Relaxed structures: P4/mmm MnIr(112) on Pm-3m MgAu(110)

3 cells of MnIr(112) on 4 of MgAu(110), with [20-1] along [001]; the film is strained by +0.7% and −2.6% in the plane and +1.1% along its normal. The learned potential PET-MAD placed the film on the substrate, for up to three pairs of terminations. DFT then relaxed up to 6 Å on each side of the interface, with the rest of the substrate held and the rest of the film rigid, and the same atoms of each slab alone.

The interface (20 Au, 27 Ir, 20 Mg and 27 Mn atoms), relaxed in r2SCAN+rVV10:
94
Lattice="6.5066 0 0 0 9.2018 0 0 0 35.84" pbc="T T F"
Mg -0.001 0 6.904
Mg 3.253 0 6.904
Mg -0.001 4.601 6.904
Mg 3.253 4.601 6.904
Au 1.627 2.298 7.067
Au 4.88 2.298 7.067
Au 1.627 6.899 7.067
Au 4.88 6.899 7.067
Au 1.623 -0.001 9.26
Au 4.877 -0.001 9.26
Mg 3.252 2.301 9.263
Mg 6.505 2.301 9.263
Au 1.623 4.6 9.26
Au 4.877 4.6 9.26
Mg 3.252 6.902 9.263
Mg 6.505 6.902 9.263
Mg 0 0 11.555
Mg 3.253 0 11.555
Au 1.627 2.3 11.555
Au 4.88 2.3 11.555
Mg 0 4.601 11.555
Mg 3.253 4.601 11.555
Au 1.627 6.901 11.555
Au 4.88 6.901 11.555
Au 1.694 4.598 13.841
Au 4.831 9.169 13.795
Au 1.708 0.007 13.923
Mg 6.475 2.298 13.854
Au 4.821 4.563 13.891
Mg 3.313 6.88 13.945
Mg 6.445 6.895 13.851
Mg 3.341 2.27 13.98
Mg 6.41 0.071 16.012
Au 1.612 2.143 16.024
Mg 0.049 4.629 16.025
Au 1.542 6.891 15.979
Mg 3.136 4.526 16.348
Mg 3.236 8.992 16.44
Au 5.026 2.462 16.566
Au 5.137 6.947 16.645
Ir 5.121 0.272 18.327
Mn 2.965 1.889 18.326
Ir 0.8 3.399 18.304
Ir 2.929 6.404 18.302
Mn 0.754 7.906 18.332
Mn 5.104 4.863 18.372
Mn 0.735 1.1 19.582
Ir 5.101 2.611 19.596
Mn 2.882 4.182 19.608
Ir 0.742 5.667 19.629
Mn 5.032 7.215 19.59
Ir 2.881 8.768 19.565
Ir 2.832 1.912 20.945
Ir 0.644 8.046 20.937
Mn 4.983 0.372 20.963
Mn 0.65 3.439 20.977
Ir 4.988 4.973 20.969
Mn 2.816 6.522 20.954
Mn 2.745 8.86 22.249
Ir 0.589 1.187 22.278
Mn 4.922 2.723 22.255
Ir 2.755 4.257 22.283
Mn 0.581 5.798 22.259
Ir 4.92 7.326 22.277
Ir 4.852 0.473 23.597
Mn 2.683 2.007 23.597
Ir 0.514 3.541 23.597
Mn 4.852 5.074 23.597
Ir 2.683 6.608 23.597
Mn 0.514 8.142 23.597
Mn 0.438 1.294 24.927
Ir 4.776 2.827 24.927
Mn 2.607 4.361 24.927
Ir 0.438 5.895 24.927
Mn 4.776 7.428 24.927
Ir 2.607 8.962 24.927
Mn 4.701 0.58 26.257
Ir 2.532 2.114 26.257
Mn 0.363 3.648 26.257
Ir 4.701 5.181 26.257
Mn 2.532 6.715 26.257
Ir 0.363 8.248 26.257
Ir 0.287 1.401 27.587
Mn 4.625 2.934 27.587
Ir 2.456 4.468 27.587
Mn 0.287 6.002 27.587
Ir 4.625 7.535 27.587
Mn 2.456 9.069 27.587
Ir 4.549 0.687 28.917
Mn 2.381 2.221 28.917
Ir 0.212 3.755 28.917
Mn 4.549 5.288 28.917
Ir 2.381 6.822 28.917
Mn 0.212 8.355 28.917

The strained slab of P4/mmm MnIr(112) alone (27 Ir and 27 Mn atoms), relaxed in r2SCAN+rVV10:
54
Lattice="6.5066 0 0 0 9.2018 0 0 0 24" pbc="T T F"
Mn 2.929 1.843 6.67
Mn 5.098 4.91 6.67
Mn 0.76 7.978 6.67
Ir 5.114 0.296 6.828
Ir 0.776 3.363 6.828
Ir 2.945 6.431 6.828
Mn 0.712 1.108 8.03
Ir 5.053 2.641 7.988
Mn 2.881 4.175 8.03
Ir 0.715 5.708 7.988
Mn 5.05 7.242 8.03
Ir 2.884 8.775 7.988
Mn 4.973 0.398 9.368
Ir 2.807 1.929 9.359
Mn 0.635 3.466 9.368
Ir 4.976 4.996 9.359
Mn 2.804 6.533 9.368
Ir 0.638 8.063 9.359
Ir 0.573 1.209 10.697
Mn 4.901 2.748 10.67
Ir 2.741 4.276 10.697
Mn 0.564 5.815 10.67
Ir 4.91 7.343 10.697
Mn 2.732 8.883 10.67
Ir 4.839 0.492 12
Mn 2.67 2.026 12
Ir 0.501 3.559 12
Mn 4.839 5.093 12
Ir 2.67 6.627 12
Mn 0.501 8.16 12
Mn 0.426 1.312 13.33
Ir 4.763 2.846 13.33
Mn 2.595 4.38 13.33
Ir 0.426 5.913 13.33
Mn 4.763 7.447 13.33
Ir 2.595 8.98 13.33
Mn 4.688 0.599 14.66
Ir 2.519 2.133 14.66
Mn 0.35 3.666 14.66
Ir 4.688 5.2 14.66
Mn 2.519 6.734 14.66
Ir 0.35 8.267 14.66
Ir 0.275 1.419 15.989
Mn 4.612 2.953 15.989
Ir 2.443 4.487 15.989
Mn 0.275 6.02 15.989
Ir 4.612 7.554 15.989
Mn 2.443 9.088 15.989
Ir 4.537 0.706 17.319
Mn 2.368 2.24 17.319
Ir 0.199 3.773 17.319
Mn 4.537 5.307 17.319
Ir 2.368 6.84 17.319
Mn 0.199 8.374 17.319
